Relaxed crystal structures

SrCa3Hf4O12 (Pm), relaxed in r2SCAN:
{"group": "Pm", "cell": {"a": 5.61, "b": 8.022, "c": 5.752, "beta": 89.91}, "sites": [["Sr", "1a", -0.0015, 0, -0.0039], ["Ca", "1a", 0.4754, 0, 0.5063], ["Ca", "1b", 0.4986, 0.5, 0.415], ["Ca", "1b", 0.9782, 0.5, 0.9064], ["Hf", "2c", 0.4884, 0.2531, 0.9591], ["Hf", "2c", 0.9896, 0.2522, 0.4565], ["O", "1a", 0.5664, 0, 0.9201], ["O", "1a", 0.8894, 0, 0.4405], ["O", "1b", 0.0891, 0.5, 0.4894], ["O", "1b", 0.3858, 0.5, 1.0015], ["O", "2c", 0.1965, 0.2093, 0.7491], ["O", "2c", 0.2914, 0.1982, 0.2582], ["O", "2c", 0.6947, 0.3063, 0.6648], ["O", "2c", 0.7904, 0.3024, 0.1591]]}
